Sr2MnBr6 (R-3)

This crystal was modelled from Ca2MnI6 (R-3; itself a constructed crystal) by replacing I by Br, then replacing Ca by Sr.

r2SCAN+rVV10: meta-GGA DFT (VASP), gave the structure
G0W0@HSE06: many-body GW (VASP), at the r2SCAN+rVV10 geometry

Computing times, on virtual CPUs of a shared Intel Xeon server
Method | k-points | One run
r2SCAN+rVV10 (VASP) | 5×5×5 | not given
r2SCAN (VASP) | 5×5×5 | not given
Hartree-Fock (VASP) | 3×3×3 | not given
HSE06 (VASP) | 3×3×3 | not given
G0W0@HSE06 (VASP) | 2×2×2 | not given
evGW@r2SCAN (VASP) | 2×2×2 | not given
PBEsol+DMFT (w2dynamics) | 6×6×6 | 14 min on 8 CPUs
One run is the wall time to compute the 9-atom cell from scratch, at fixed geometry with those k-points, plus any analysis of its bands, orbitals and charges, which differs between methods. DMFT's k-points and times are for primitive cells, which can have fewer atoms, and one run covers its bands and all the iterations of its loop.

The G0W0@HSE06 gap is rough, as its basis and k-mesh aren't fully converged. The formation energy's elemental references include the Br2 molecule and antiferromagnetic fcc Mn. The spins were started parallel, and another order may lie lower.

The crystal is trigonal (R-3). Its primitive cell in JSON:
{"lattice_angstrom": [[3.7043, 2.1387, 6.0488], [-3.7043, 2.1387, 6.0488], [0.0, -4.2774, 6.0488]], "species": ["Sr", "Sr", "Mn", "Br", "Br", "Br", "Br", "Br", "Br"], "fractional": [[0.6927, 0.6927, 0.6927], [0.3073, 0.3073, 0.3073], [0.0, 0.0, 0.0], [0.3603, 0.7626, 0.1285], [0.6397, 0.2374, 0.8715], [0.7626, 0.1285, 0.3603], [0.2374, 0.8715, 0.6397], [0.1285, 0.3603, 0.7626], [0.8715, 0.6397, 0.2374]]}

Property | r2SCAN+rVV10 | G0W0@HSE06
Band gap (eV) | 3.42 | 5.78
Formation energy (eV/atom) | −2.173 | n/a
Spin moment per atom (μB) | 0.56 | n/a
Volume per atom (Å³) | 31.95 | n/a

In r2SCAN+rVV10 the valence edge is mainly Br p and Mn d; the conduction edge is mainly Mn d. evGW@r2SCAN tends to overestimate gaps. The self-consistent evGW@r2SCAN in the program VASP gives a band gap of 6.22 eV. Hartree-Fock typically makes a semiconductor's gap 5.9 eV too wide. Hartree-Fock in the program VASP disagrees on the band gap, giving 11.76 eV. LDA in the program GPAW disagrees on the band gap, giving 1.88 eV. Dynamical mean-field theory (PBEsol+DMFT in w2dynamics; U = 6.8 eV and J = 0.76 eV on Mn d; a static U of 3 eV on Br p) describes the paramagnet at 600 K. Such results depend on U and J, and a gap is typically 0.6 eV off. The paramagnet is an insulator, whose states are 31% Mn d just below the gap and 1% just above. It has a gap of about 4.5 eV and unscreened d moments of up to 4.9 μB.